Relaxed structures from a DFT study of an adlayer of atomic H on Al/Ru-terminated RuAl(110)

They can include metastable forms and reference structures, such as a clean host or a free molecule. Learned potentials proposed many of the starting structures, and made any amorphous part.

A slab (Al32HRu32), relaxed in rev-vdW-DF2 with the first 32 atoms held:
65
Lattice="10.3674 0 0 -3.4558 9.7744 0 0 0 20" pbc="T T F"
Ru 0.864 1.222 6
Al 3.456 1.222 6
Ru 6.048 1.222 6
Al 8.639 1.222 6
Al 0 3.665 6
Ru 2.592 3.665 6
Al 5.184 3.665 6
Ru 7.776 3.665 6
Ru -0.864 6.109 6
Al 1.728 6.109 6
Ru 4.32 6.109 6
Al 6.912 6.109 6
Al -1.728 8.553 6
Ru 0.864 8.553 6
Al 3.456 8.553 6
Ru 6.048 8.553 6
Al 0 0 8.116
Ru 2.592 0 8.116
Al 5.184 0 8.116
Ru 7.776 0 8.116
Ru -0.864 2.444 8.116
Al 1.728 2.444 8.116
Ru 4.32 2.444 8.116
Al 6.912 2.444 8.116
Al -1.728 4.887 8.116
Ru 0.864 4.887 8.116
Al 3.456 4.887 8.116
Ru 6.048 4.887 8.116
Ru -2.592 7.331 8.116
Al 0 7.331 8.116
Ru 2.592 7.331 8.116
Al 5.184 7.331 8.116
Ru 0.866 1.22 10.205
Al 3.456 1.222 10.216
Ru 6.045 1.222 10.21
Al 8.64 1.22 10.24
Al -0.007 3.659 10.209
Ru 2.59 3.665 10.204
Al 5.179 3.667 10.214
Ru 7.773 3.666 10.21
Ru -0.865 6.108 10.208
Al 1.726 6.109 10.219
Ru 4.318 6.108 10.204
Al 6.91 6.108 10.215
Ru 6.049 8.55 10.205
Al -1.726 8.55 10.212
Ru 0.863 8.552 10.208
Al 3.458 8.559 10.209
Al 5.171 0.008 12.335
Al 1.734 2.43 12.328
Ru 4.312 2.453 12.307
Al 6.885 2.462 12.309
Ru 0.849 4.862 12.297
Al 3.437 4.897 12.334
Ru 6.036 4.892 12.306
Al 8.624 4.893 12.335
Ru -2.583 7.336 12.303
Al 0.018 7.315 12.341
Al 5.195 7.327 12.328
Ru 2.61 7.353 12.297
Al -3.451 9.769 12.314
Ru -0.865 9.764 12.303
Ru -0.854 2.455 12.363
Ru 4.313 9.763 12.362
H 8.333 1.437 13.288

A slab (Al32HRu32), relaxed in rev-vdW-DF2 with the first 32 atoms held:
65
Lattice="10.3674 0 0 -3.4558 9.7744 0 0 0 20" pbc="T T F"
Ru 0.864 1.222 6
Al 3.456 1.222 6
Ru 6.048 1.222 6
Al 8.639 1.222 6
Al 0 3.665 6
Ru 2.592 3.665 6
Al 5.184 3.665 6
Ru 7.776 3.665 6
Ru -0.864 6.109 6
Al 1.728 6.109 6
Ru 4.32 6.109 6
Al 6.912 6.109 6
Al -1.728 8.553 6
Ru 0.864 8.553 6
Al 3.456 8.553 6
Ru 6.048 8.553 6
Al 0 0 8.116
Ru 2.592 0 8.116
Al 5.184 0 8.116
Ru 7.776 0 8.116
Ru -0.864 2.444 8.116
Al 1.728 2.444 8.116
Ru 4.32 2.444 8.116
Al 6.912 2.444 8.116
Al -1.728 4.887 8.116
Ru 0.864 4.887 8.116
Al 3.456 4.887 8.116
Ru 6.048 4.887 8.116
Ru -2.592 7.331 8.116
Al 0 7.331 8.116
Ru 2.592 7.331 8.116
Al 5.184 7.331 8.116
Ru 0.862 1.223 10.21
Al 3.449 1.216 10.21
Ru 6.047 1.223 10.204
Al 8.635 1.224 10.213
Al 0 3.665 10.216
Ru 2.592 3.665 10.208
Al 5.184 3.666 10.219
Ru 7.775 3.665 10.204
Ru -0.862 6.107 10.205
Al 1.73 6.106 10.212
Ru 4.319 6.109 10.208
Al 6.914 6.116 10.209
Al -1.726 8.552 10.24
Ru 0.868 8.551 10.205
Al 3.457 8.554 10.216
Ru 6.047 8.553 10.21
Ru 7.769 0.01 12.307
Al 10.343 0.017 12.311
Ru 4.305 2.42 12.296
Ru 9.493 2.447 12.305
Al 1.715 2.452 12.335
Al 6.894 2.456 12.334
Al -1.715 4.883 12.328
Ru 0.872 4.892 12.303
Al 3.475 4.874 12.341
Ru 6.066 4.91 12.297
Al 0.005 7.327 12.314
Ru 2.59 7.321 12.302
Al 5.171 7.341 12.335
Al 1.736 9.764 12.329
Ru 2.602 0.011 12.363
Ru 7.768 7.317 12.362
H -2.036 8.769 13.284

A slab (Al32H4Ru32), relaxed in rev-vdW-DF2 with the first 32 atoms held:
68
Lattice="10.3674 0 0 -3.4558 9.7744 0 0 0 20" pbc="T T F"
Ru 0.864 1.222 6
Al 3.456 1.222 6
Ru 6.048 1.222 6
Al 8.639 1.222 6
Al 0 3.665 6
Ru 2.592 3.665 6
Al 5.184 3.665 6
Ru 7.776 3.665 6
Ru -0.864 6.109 6
Al 1.728 6.109 6
Ru 4.32 6.109 6
Al 6.912 6.109 6
Al -1.728 8.553 6
Ru 0.864 8.553 6
Al 3.456 8.553 6
Ru 6.048 8.553 6
Al 0 0 8.116
Ru 2.592 0 8.116
Al 5.184 0 8.116
Ru 7.776 0 8.116
Ru -0.864 2.444 8.116
Al 1.728 2.444 8.116
Ru 4.32 2.444 8.116
Al 6.912 2.444 8.116
Al -1.728 4.887 8.116
Ru 0.864 4.887 8.116
Al 3.456 4.887 8.116
Ru 6.048 4.887 8.116
Ru -2.592 7.331 8.116
Al 0 7.331 8.116
Ru 2.592 7.331 8.116
Al 5.184 7.331 8.116
Ru 0.863 1.221 10.191
Al 3.454 1.222 10.239
Ru 6.047 1.221 10.211
Al 8.639 1.221 10.239
Al -0.004 3.666 10.206
Ru 2.591 3.665 10.191
Al 5.184 3.663 10.205
Ru 7.774 3.665 10.211
Ru -0.865 6.108 10.211
Al 1.727 6.109 10.239
Ru 4.319 6.108 10.191
Al 6.91 6.109 10.238
Al -1.728 8.55 10.205
Ru 0.863 8.552 10.211
Al 3.452 8.553 10.206
Ru 6.047 8.552 10.191
Al 10.351 0.01 12.296
Al 1.742 2.432 12.296
Al 6.903 2.449 12.314
Ru -0.829 2.465 12.349
Ru 4.329 2.483 12.348
Ru 0.857 4.848 12.35
Al -1.722 4.882 12.313
Al 3.44 4.896 12.296
Ru 6.014 4.867 12.347
Al -0.01 7.336 12.314
Al 5.198 7.319 12.296
Ru -2.583 7.37 12.348
Ru 2.627 7.352 12.349
Ru 4.312 9.735 12.349
Ru -0.898 9.754 12.348
Al 1.735 9.768 12.313
H 3.784 0.988 13.253
H 8.309 1.453 13.252
H 7.239 5.875 13.253
H 1.395 6.342 13.252

A slab (Al32H4Ru32), relaxed in rev-vdW-DF2 with the first 32 atoms held:
68
Lattice="10.3674 0 0 -3.4558 9.7744 0 0 0 20" pbc="T T F"
Ru 0.864 1.222 6
Al 3.456 1.222 6
Ru 6.048 1.222 6
Al 8.639 1.222 6
Al 0 3.665 6
Ru 2.592 3.665 6
Al 5.184 3.665 6
Ru 7.776 3.665 6
Ru -0.864 6.109 6
Al 1.728 6.109 6
Ru 4.32 6.109 6
Al 6.912 6.109 6
Al -1.728 8.553 6
Ru 0.864 8.553 6
Al 3.456 8.553 6
Ru 6.048 8.553 6
Al 0 0 8.116
Ru 2.592 0 8.116
Al 5.184 0 8.116
Ru 7.776 0 8.116
Ru -0.864 2.444 8.116
Al 1.728 2.444 8.116
Ru 4.32 2.444 8.116
Al 6.912 2.444 8.116
Al -1.728 4.887 8.116
Ru 0.864 4.887 8.116
Al 3.456 4.887 8.116
Ru 6.048 4.887 8.116
Ru -2.592 7.331 8.116
Al 0 7.331 8.116
Ru 2.592 7.331 8.116
Al 5.184 7.331 8.116
Ru 0.862 1.219 10.194
Al 3.458 1.22 10.21
Ru 6.047 1.222 10.206
Al 8.643 1.22 10.239
Al -0.002 3.667 10.21
Ru 2.593 3.667 10.194
Al 5.18 3.668 10.239
Ru 7.777 3.668 10.205
Ru -0.864 6.108 10.205
Al 1.732 6.106 10.239
Ru 4.317 6.106 10.194
Al 6.914 6.107 10.21
Al -1.731 8.554 10.238
Ru 0.866 8.554 10.205
Al 3.453 8.554 10.21
Ru 6.049 8.554 10.194
Al 5.182 0.001 12.34
Al 10.366 -0.001 12.289
Al 1.728 2.443 12.309
Al 6.912 2.446 12.261
Al -1.729 4.887 12.342
Al 3.454 4.887 12.289
Al 0.001 7.331 12.262
Al 5.184 7.33 12.309
Ru 2.602 0.029 12.356
Ru 4.295 2.424 12.356
Ru -0.841 2.463 12.355
Ru 0.853 4.857 12.356
Ru 6.058 4.915 12.355
Ru 7.752 7.311 12.355
Ru 2.616 7.352 12.356
Ru 4.308 9.743 12.355
H 8.302 1.461 13.269
H 5.52 3.428 13.27
H 1.39 6.348 13.269
H -1.392 8.315 13.27

A slab (Al32H4Ru32), relaxed in rev-vdW-DF2 with the first 32 atoms held:
68
Lattice="10.3674 0 0 -3.4558 9.7744 0 0 0 20" pbc="T T F"
Ru 0.864 1.222 6
Al 3.456 1.222 6
Ru 6.048 1.222 6
Al 8.639 1.222 6
Al 0 3.665 6
Ru 2.592 3.665 6
Al 5.184 3.665 6
Ru 7.776 3.665 6
Ru -0.864 6.109 6
Al 1.728 6.109 6
Ru 4.32 6.109 6
Al 6.912 6.109 6
Al -1.728 8.553 6
Ru 0.864 8.553 6
Al 3.456 8.553 6
Ru 6.048 8.553 6
Al 0 0 8.116
Ru 2.592 0 8.116
Al 5.184 0 8.116
Ru 7.776 0 8.116
Ru -0.864 2.444 8.116
Al 1.728 2.444 8.116
Ru 4.32 2.444 8.116
Al 6.912 2.444 8.116
Al -1.728 4.887 8.116
Ru 0.864 4.887 8.116
Al 3.456 4.887 8.116
Ru 6.048 4.887 8.116
Ru -2.592 7.331 8.116
Al 0 7.331 8.116
Ru 2.592 7.331 8.116
Al 5.184 7.331 8.116
Ru 0.864 1.222 10.191
Al 3.455 1.222 10.239
Ru 6.047 1.222 10.211
Al 8.64 1.221 10.239
Al -0.002 3.667 10.206
Ru 2.592 3.666 10.191
Al 5.186 3.665 10.205
Ru 7.776 3.665 10.211
Ru -0.864 6.109 10.211
Al 1.728 6.109 10.239
Ru 4.32 6.109 10.19
Al 6.911 6.109 10.239
Al -1.726 8.55 10.205
Ru 0.864 8.553 10.211
Al 3.453 8.554 10.205
Ru 6.048 8.553 10.19
Al 10.349 0.009 12.296
Al 1.742 2.433 12.298
Al 6.904 2.449 12.313
Ru -0.83 2.464 12.349
Ru 4.327 2.485 12.348
Ru 0.856 4.848 12.349
Al -1.72 4.881 12.313
Al 3.442 4.901 12.296
Ru 6.014 4.866 12.35
Al -0.008 7.336 12.313
Al 5.2 7.319 12.295
Ru -2.583 7.37 12.349
Ru 2.627 7.354 12.349
Ru 4.31 9.734 12.349
Ru -0.901 9.754 12.348
Al 1.734 9.77 12.314
H 3.784 0.99 13.249
H 8.308 1.454 13.252
H 7.244 5.874 13.253
H 1.398 6.344 13.252

A slab (Al32H4Ru32), relaxed in rev-vdW-DF2 with the first 32 atoms held:
68
Lattice="10.3674 0 0 -3.4558 9.7744 0 0 0 20" pbc="T T F"
Ru 0.864 1.222 6
Al 3.456 1.222 6
Ru 6.048 1.222 6
Al 8.639 1.222 6
Al 0 3.665 6
Ru 2.592 3.665 6
Al 5.184 3.665 6
Ru 7.776 3.665 6
Ru -0.864 6.109 6
Al 1.728 6.109 6
Ru 4.32 6.109 6
Al 6.912 6.109 6
Al -1.728 8.553 6
Ru 0.864 8.553 6
Al 3.456 8.553 6
Ru 6.048 8.553 6
Al 0 0 8.116
Ru 2.592 0 8.116
Al 5.184 0 8.116
Ru 7.776 0 8.116
Ru -0.864 2.444 8.116
Al 1.728 2.444 8.116
Ru 4.32 2.444 8.116
Al 6.912 2.444 8.116
Al -1.728 4.887 8.116
Ru 0.864 4.887 8.116
Al 3.456 4.887 8.116
Ru 6.048 4.887 8.116
Ru -2.592 7.331 8.116
Al 0 7.331 8.116
Ru 2.592 7.331 8.116
Al 5.184 7.331 8.116
Ru 0.863 1.222 10.201
Al 3.453 1.224 10.209
Ru 6.048 1.223 10.201
Al 8.638 1.223 10.239
Al -0.003 3.668 10.209
Ru 2.591 3.667 10.201
Al 5.182 3.667 10.24
Ru 7.774 3.666 10.201
Ru -0.864 6.11 10.201
Al 1.726 6.11 10.24
Ru 4.319 6.109 10.201
Al 6.908 6.112 10.209
Al -1.729 8.554 10.24
Ru 0.863 8.552 10.201
Al 3.453 8.555 10.209
Ru 6.048 8.554 10.201
Al 5.174 0.007 12.334
Al 10.344 0.017 12.284
Al 1.718 2.451 12.334
Al 6.888 2.461 12.284
Al 3.432 4.904 12.284
Al 8.629 4.895 12.334
Al -0.024 7.348 12.284
Al 5.173 7.338 12.334
Ru 2.603 0.03 12.353
Ru 4.295 2.423 12.354
Ru -0.853 2.474 12.353
Ru 0.839 4.867 12.354
Ru 6.059 4.917 12.354
Ru 7.751 7.311 12.354
Ru 2.603 7.36 12.354
Ru 4.296 9.755 12.354
H 8.316 1.451 13.273
H 4.86 3.894 13.273
H 1.404 6.338 13.273
H -2.052 8.782 13.273

A slab (Al32H8Ru32), relaxed in rev-vdW-DF2 with the first 32 atoms held:
72
Lattice="10.3674 0 0 -3.4558 9.7744 0 0 0 20" pbc="T T F"
Ru 0.864 1.222 6
Al 3.456 1.222 6
Ru 6.048 1.222 6
Al 8.639 1.222 6
Al 0 3.665 6
Ru 2.592 3.665 6
Al 5.184 3.665 6
Ru 7.776 3.665 6
Ru -0.864 6.109 6
Al 1.728 6.109 6
Ru 4.32 6.109 6
Al 6.912 6.109 6
Al -1.728 8.553 6
Ru 0.864 8.553 6
Al 3.456 8.553 6
Ru 6.048 8.553 6
Al 0 0 8.116
Ru 2.592 0 8.116
Al 5.184 0 8.116
Ru 7.776 0 8.116
Ru -0.864 2.444 8.116
Al 1.728 2.444 8.116
Ru 4.32 2.444 8.116
Al 6.912 2.444 8.116
Al -1.728 4.887 8.116
Ru 0.864 4.887 8.116
Al 3.456 4.887 8.116
Ru 6.048 4.887 8.116
Ru -2.592 7.331 8.116
Al 0 7.331 8.116
Ru 2.592 7.331 8.116
Al 5.184 7.331 8.116
Ru 0.864 1.222 10.193
Al 3.455 1.222 10.226
Ru 6.048 1.221 10.207
Al 8.641 1.221 10.226
Al 0.001 3.664 10.226
Ru 2.592 3.665 10.193
Al 5.183 3.666 10.226
Ru 7.776 3.665 10.207
Ru -0.864 6.109 10.207
Al 1.729 6.108 10.226
Ru 4.319 6.109 10.193
Al 6.911 6.11 10.226
Al -1.729 8.553 10.226
Ru 0.864 8.552 10.208
Al 3.457 8.552 10.226
Ru 6.047 8.553 10.193
Al 0 0 12.29
Al 5.184 0 12.279
Al 1.728 2.443 12.29
Al 6.912 2.443 12.279
Al -1.728 4.887 12.279
Al 3.456 4.887 12.29
Al 0 7.331 12.279
Al 5.184 7.331 12.29
Ru 2.579 0.009 12.391
Ru -0.85 2.435 12.391
Ru 4.307 2.453 12.39
Ru 0.878 4.878 12.391
Ru 6.035 4.896 12.39
Ru 2.606 7.322 12.392
Ru 7.762 7.34 12.39
Ru 4.333 9.765 12.391
H 3.82 0.964 13.361
H 8.275 1.48 13.361
H 5.547 3.409 13.361
H -0.365 3.923 13.361
H 7.275 5.852 13.361
H 1.362 6.368 13.361
H -1.363 8.294 13.361
H 3.09 8.811 13.361

A slab (Al32H8Ru32), relaxed in rev-vdW-DF2 with the first 32 atoms held:
72
Lattice="10.3674 0 0 -3.4558 9.7744 0 0 0 20" pbc="T T F"
Ru 0.864 1.222 6
Al 3.456 1.222 6
Ru 6.048 1.222 6
Al 8.639 1.222 6
Al 0 3.665 6
Ru 2.592 3.665 6
Al 5.184 3.665 6
Ru 7.776 3.665 6
Ru -0.864 6.109 6
Al 1.728 6.109 6
Ru 4.32 6.109 6
Al 6.912 6.109 6
Al -1.728 8.553 6
Ru 0.864 8.553 6
Al 3.456 8.553 6
Ru 6.048 8.553 6
Al 0 0 8.116
Ru 2.592 0 8.116
Al 5.184 0 8.116
Ru 7.776 0 8.116
Ru -0.864 2.444 8.116
Al 1.728 2.444 8.116
Ru 4.32 2.444 8.116
Al 6.912 2.444 8.116
Al -1.728 4.887 8.116
Ru 0.864 4.887 8.116
Al 3.456 4.887 8.116
Ru 6.048 4.887 8.116
Ru -2.592 7.331 8.116
Al 0 7.331 8.116
Ru 2.592 7.331 8.116
Al 5.184 7.331 8.116
Ru 0.864 1.222 10.192
Al 3.455 1.222 10.226
Ru 6.048 1.222 10.207
Al 8.64 1.221 10.226
Al 0.001 3.665 10.226
Ru 2.592 3.665 10.192
Al 5.183 3.666 10.226
Ru 7.776 3.665 10.207
Ru -0.864 6.109 10.207
Al 1.729 6.108 10.226
Ru 4.32 6.109 10.192
Al 6.911 6.11 10.226
Al -1.729 8.553 10.226
Ru 0.864 8.553 10.207
Al 3.457 8.552 10.226
Ru 6.048 8.553 10.192
Al 0 0 12.29
Al 5.184 0 12.28
Al 1.728 2.444 12.29
Al 6.912 2.444 12.28
Al -1.728 4.887 12.28
Al 3.456 4.887 12.29
Al 0 7.331 12.28
Al 5.184 7.331 12.29
Ru 2.578 0.009 12.389
Ru -0.851 2.434 12.389
Ru 4.306 2.453 12.389
Ru 0.877 4.878 12.389
Ru 6.034 4.897 12.389
Ru 2.605 7.321 12.389
Ru 7.762 7.34 12.389
Ru 4.333 9.765 12.389
H 3.821 0.964 13.36
H 8.274 1.48 13.36
H 5.549 3.408 13.36
H -0.365 3.923 13.36
H 7.277 5.85 13.36
H 1.362 6.367 13.36
H -1.363 8.294 13.36
H 3.09 8.811 13.359

A slab (Al32H8Ru32), relaxed in rev-vdW-DF2 with the first 32 atoms held:
72
Lattice="10.3674 0 0 -3.4558 9.7744 0 0 0 20" pbc="T T F"
Ru 0.864 1.222 6
Al 3.456 1.222 6
Ru 6.048 1.222 6
Al 8.639 1.222 6
Al 0 3.665 6
Ru 2.592 3.665 6
Al 5.184 3.665 6
Ru 7.776 3.665 6
Ru -0.864 6.109 6
Al 1.728 6.109 6
Ru 4.32 6.109 6
Al 6.912 6.109 6
Al -1.728 8.553 6
Ru 0.864 8.553 6
Al 3.456 8.553 6
Ru 6.048 8.553 6
Al 0 0 8.116
Ru 2.592 0 8.116
Al 5.184 0 8.116
Ru 7.776 0 8.116
Ru -0.864 2.444 8.116
Al 1.728 2.444 8.116
Ru 4.32 2.444 8.116
Al 6.912 2.444 8.116
Al -1.728 4.887 8.116
Ru 0.864 4.887 8.116
Al 3.456 4.887 8.116
Ru 6.048 4.887 8.116
Ru -2.592 7.331 8.116
Al 0 7.331 8.116
Ru 2.592 7.331 8.116
Al 5.184 7.331 8.116
Ru 0.87 1.218 10.201
Al 3.46 1.221 10.225
Ru 6.052 1.223 10.204
Al 8.648 1.219 10.219
Al 0.005 3.659 10.219
Ru 2.594 3.665 10.201
Al 5.185 3.666 10.218
Ru 7.779 3.663 10.204
Ru -0.864 6.105 10.204
Al 1.727 6.108 10.222
Ru 4.317 6.111 10.202
Al 6.911 6.107 10.218
Al -1.726 8.549 10.225
Ru 0.864 8.553 10.204
Al 3.457 8.554 10.222
Ru 6.048 8.551 10.201
Al 1.735 2.44 12.31
Al 6.919 2.446 12.283
Al 3.464 4.883 12.301
Al 8.639 4.879 12.284
Al 0.009 7.316 12.295
Al 5.19 7.325 12.301
Al -3.45 9.769 12.31
Al 1.745 9.771 12.295
Ru 2.593 -0.001 12.386
Ru -0.85 2.434 12.389
Ru 4.32 2.452 12.384
Ru 0.87 4.88 12.383
Ru 6.041 4.892 12.383
Ru 2.592 7.331 12.388
Ru 7.768 7.328 12.384
Ru 4.329 9.772 12.383
H 3.773 1.013 13.362
H 8.313 1.468 13.374
H 5.532 3.436 13.372
H -0.341 3.892 13.374
H 1.971 5.938 13.389
H 7.244 5.858 13.372
H -1.424 8.323 13.362
H 3.699 8.379 13.389

A slab (Al32H8Ru32), relaxed in rev-vdW-DF2 with the first 32 atoms held:
72
Lattice="10.3674 0 0 -3.4558 9.7744 0 0 0 20" pbc="T T F"
Ru 0.864 1.222 6
Al 3.456 1.222 6
Ru 6.048 1.222 6
Al 8.639 1.222 6
Al 0 3.665 6
Ru 2.592 3.665 6
Al 5.184 3.665 6
Ru 7.776 3.665 6
Ru -0.864 6.109 6
Al 1.728 6.109 6
Ru 4.32 6.109 6
Al 6.912 6.109 6
Al -1.728 8.553 6
Ru 0.864 8.553 6
Al 3.456 8.553 6
Ru 6.048 8.553 6
Al 0 0 8.116
Ru 2.592 0 8.116
Al 5.184 0 8.116
Ru 7.776 0 8.116
Ru -0.864 2.444 8.116
Al 1.728 2.444 8.116
Ru 4.32 2.444 8.116
Al 6.912 2.444 8.116
Al -1.728 4.887 8.116
Ru 0.864 4.887 8.116
Al 3.456 4.887 8.116
Ru 6.048 4.887 8.116
Ru -2.592 7.331 8.116
Al 0 7.331 8.116
Ru 2.592 7.331 8.116
Al 5.184 7.331 8.116
Ru 0.867 1.219 10.202
Al 3.461 1.218 10.22
Ru 6.051 1.219 10.203
Al 8.645 1.218 10.219
Al 0.006 3.661 10.22
Ru 2.595 3.663 10.202
Al 5.189 3.661 10.22
Ru 7.779 3.663 10.203
Ru -0.861 6.107 10.202
Al 1.733 6.105 10.22
Ru 4.323 6.107 10.202
Al 6.917 6.105 10.22
Al -1.722 8.549 10.22
Al 3.461 8.549 10.219
Ru 0.867 8.55 10.203
Ru 6.051 8.55 10.202
Al 1.745 2.431 12.296
Al 6.929 2.431 12.297
Al -1.711 4.875 12.296
Al 3.473 4.875 12.296
Al 0.017 7.319 12.297
Al 5.201 7.319 12.297
Al -3.439 9.762 12.297
Al 1.745 9.762 12.297
Ru -0.859 2.44 12.389
Ru 4.324 2.44 12.389
Ru 0.869 4.884 12.389
Ru 6.053 4.884 12.389
Ru -2.587 7.327 12.389
Ru 2.597 7.327 12.389
Ru -0.859 9.771 12.389
Ru 4.325 9.771 12.389
H 3.756 1.01 13.38
H 8.939 1.01 13.38
H 0.299 3.453 13.38
H 5.484 3.453 13.38
H 2.028 5.899 13.381
H 7.211 5.897 13.38
H -1.428 8.34 13.38
H 3.754 8.341 13.38

A slab (Al32H10Ru32), relaxed in rev-vdW-DF2 with the first 32 atoms held:
74
Lattice="10.3674 0 0 -3.4558 9.7744 0 0 0 20" pbc="T T F"
Ru 0.864 1.222 6
Al 3.456 1.222 6
Ru 6.048 1.222 6
Al 8.639 1.222 6
Al 0 3.665 6
Ru 2.592 3.665 6
Al 5.184 3.665 6
Ru 7.776 3.665 6
Ru -0.864 6.109 6
Al 1.728 6.109 6
Ru 4.32 6.109 6
Al 6.912 6.109 6
Al -1.728 8.553 6
Ru 0.864 8.553 6
Al 3.456 8.553 6
Ru 6.048 8.553 6
Al 0 0 8.116
Ru 2.592 0 8.116
Al 5.184 0 8.116
Ru 7.776 0 8.116
Ru -0.864 2.444 8.116
Al 1.728 2.444 8.116
Ru 4.32 2.444 8.116
Al 6.912 2.444 8.116
Al -1.728 4.887 8.116
Ru 0.864 4.887 8.116
Al 3.456 4.887 8.116
Ru 6.048 4.887 8.116
Ru -2.592 7.331 8.116
Al 0 7.331 8.116
Ru 2.592 7.331 8.116
Al 5.184 7.331 8.116
Ru 0.862 1.216 10.203
Al 3.453 1.223 10.231
Ru 6.042 1.227 10.194
Al 8.64 1.215 10.221
Al 0.012 3.657 10.228
Ru 2.597 3.669 10.203
Al 5.195 3.667 10.223
Ru 7.784 3.66 10.211
Ru -0.856 6.103 10.211
Al 1.735 6.11 10.221
Ru 4.323 6.114 10.204
Al 6.928 6.097 10.235
Al -1.726 8.542 10.223
Ru 6.044 8.548 10.204
Ru 0.857 8.556 10.194
Al 3.453 8.555 10.209
Al 5.175 0.006 12.286
Al 1.745 2.431 12.294
Al 6.937 2.428 12.279
Al -1.706 4.872 12.267
Al 3.471 4.9 12.295
Al 0.023 7.312 12.279
Al 5.203 7.317 12.297
Al 6.904 9.755 12.294
Ru -0.849 2.427 12.393
Ru 4.319 2.449 12.386
Ru 0.884 4.878 12.393
Ru 6.011 4.883 12.431
Ru -2.601 7.366 12.431
Ru 2.581 7.364 12.37
Ru -0.87 9.773 12.386
Ru 4.285 9.773 12.37
H 3.756 1.009 13.343
H 7.324 5.817 13.342
H 8.953 0.939 13.356
H 5.588 3.401 13.367
H 0.269 3.475 13.383
H 2.098 5.908 13.356
H -1.345 8.259 13.367
H 3.853 8.272 13.362
H 5.098 5.553 13.643
H 6.832 8.003 13.643

A slab (Al32H10Ru32), relaxed in rev-vdW-DF2 with the first 32 atoms held:
74
Lattice="10.3674 0 0 -3.4558 9.7744 0 0 0 20" pbc="T T F"
Ru 0.864 1.222 6
Al 3.456 1.222 6
Ru 6.048 1.222 6
Al 8.639 1.222 6
Al 0 3.665 6
Ru 2.592 3.665 6
Al 5.184 3.665 6
Ru 7.776 3.665 6
Ru -0.864 6.109 6
Al 1.728 6.109 6
Ru 4.32 6.109 6
Al 6.912 6.109 6
Al -1.728 8.553 6
Ru 0.864 8.553 6
Al 3.456 8.553 6
Ru 6.048 8.553 6
Al 0 0 8.116
Ru 2.592 0 8.116
Al 5.184 0 8.116
Ru 7.776 0 8.116
Ru -0.864 2.444 8.116
Al 1.728 2.444 8.116
Ru 4.32 2.444 8.116
Al 6.912 2.444 8.116
Al -1.728 4.887 8.116
Ru 0.864 4.887 8.116
Al 3.456 4.887 8.116
Ru 6.048 4.887 8.116
Ru -2.592 7.331 8.116
Al 0 7.331 8.116
Ru 2.592 7.331 8.116
Al 5.184 7.331 8.116
Ru 0.865 1.221 10.209
Al 3.464 1.21 10.229
Ru 6.051 1.22 10.202
Al 8.643 1.228 10.221
Al -0.005 3.66 10.221
Ru 2.587 3.656 10.197
Al 5.175 3.663 10.226
Ru 7.76 3.676 10.201
Ru -0.862 6.107 10.202
Al 1.734 6.099 10.228
Ru 4.318 6.11 10.191
Al 6.911 6.118 10.226
Al -1.714 8.549 10.229
Ru 0.876 8.544 10.216
Al 3.467 8.55 10.228
Ru 6.055 8.56 10.197
Al 0.023 0.005 12.282
Al 1.731 2.42 12.282
Al 6.915 2.441 12.287
Al -1.725 4.885 12.287
Al 3.441 4.877 12.298
Al 0.009 7.321 12.271
Al 5.189 7.348 12.298
Al 1.74 9.769 12.271
Ru 2.568 0.016 12.437
Ru 4.328 2.452 12.386
Ru 9.447 2.483 12.421
Ru 0.879 4.878 12.376
Ru 6 4.921 12.368
Ru 2.608 7.32 12.397
Ru 7.77 7.32 12.386
Ru 4.334 9.763 12.376
H 5.566 3.432 13.34
H 7.259 5.826 13.34
H 3.856 0.922 13.357
H 9.089 0.993 13.362
H 0.366 3.317 13.363
H 1.397 6.349 13.359
H -1.312 8.274 13.357
H 3.119 8.785 13.36
H 1.635 0.675 13.639
H 8.514 3.144 13.623

A slab (Al32H10Ru32), relaxed in rev-vdW-DF2 with the first 32 atoms held:
74
Lattice="10.3674 0 0 -3.4558 9.7744 0 0 0 20" pbc="T T F"
Ru 0.864 1.222 6
Al 3.456 1.222 6
Ru 6.048 1.222 6
Al 8.639 1.222 6
Al 0 3.665 6
Ru 2.592 3.665 6
Al 5.184 3.665 6
Ru 7.776 3.665 6
Ru -0.864 6.109 6
Al 1.728 6.109 6
Ru 4.32 6.109 6
Al 6.912 6.109 6
Al -1.728 8.553 6
Ru 0.864 8.553 6
Al 3.456 8.553 6
Ru 6.048 8.553 6
Al 0 0 8.116
Ru 2.592 0 8.116
Al 5.184 0 8.116
Ru 7.776 0 8.116
Ru -0.864 2.444 8.116
Al 1.728 2.444 8.116
Ru 4.32 2.444 8.116
Al 6.912 2.444 8.116
Al -1.728 4.887 8.116
Ru 0.864 4.887 8.116
Al 3.456 4.887 8.116
Ru 6.048 4.887 8.116
Ru -2.592 7.331 8.116
Al 0 7.331 8.116
Ru 2.592 7.331 8.116
Al 5.184 7.331 8.116
Ru 0.864 1.215 10.201
Al 3.452 1.224 10.234
Ru 6.042 1.23 10.196
Al 8.639 1.217 10.222
Al 0.016 3.654 10.225
Ru 2.599 3.668 10.201
Al 5.196 3.67 10.223
Ru 7.786 3.661 10.213
Ru -0.856 6.101 10.213
Al 1.732 6.11 10.222
Ru 4.321 6.116 10.204
Al 6.926 6.099 10.232
Al -1.728 8.54 10.223
Ru 6.041 8.549 10.204
Ru 0.855 8.556 10.196
Al 3.45 8.556 10.207
Al 5.169 0.01 12.286
Al 1.738 2.436 12.307
Al 6.941 2.432 12.281
Al -1.717 4.879 12.26
Al 3.468 4.907 12.295
Al 0.02 7.307 12.281
Al 5.201 7.319 12.297
Al 6.897 9.756 12.295
Ru -0.843 2.427 12.388
Ru 4.319 2.455 12.384
Ru 0.886 4.872 12.388
Ru 6.01 4.889 12.43
Ru 2.58 7.37 12.37
Ru 7.761 7.366 12.43
Ru -0.875 9.772 12.384
Ru 4.279 9.772 12.37
H 3.743 1.019 13.334
H 7.337 5.808 13.349
H 8.922 0.959 13.358
H 5.603 3.405 13.365
H -0.314 3.887 13.373
H 2.07 5.929 13.358
H -1.343 8.244 13.364
H 3.859 8.267 13.365
H 5.094 5.55 13.644
H 6.833 8.01 13.644
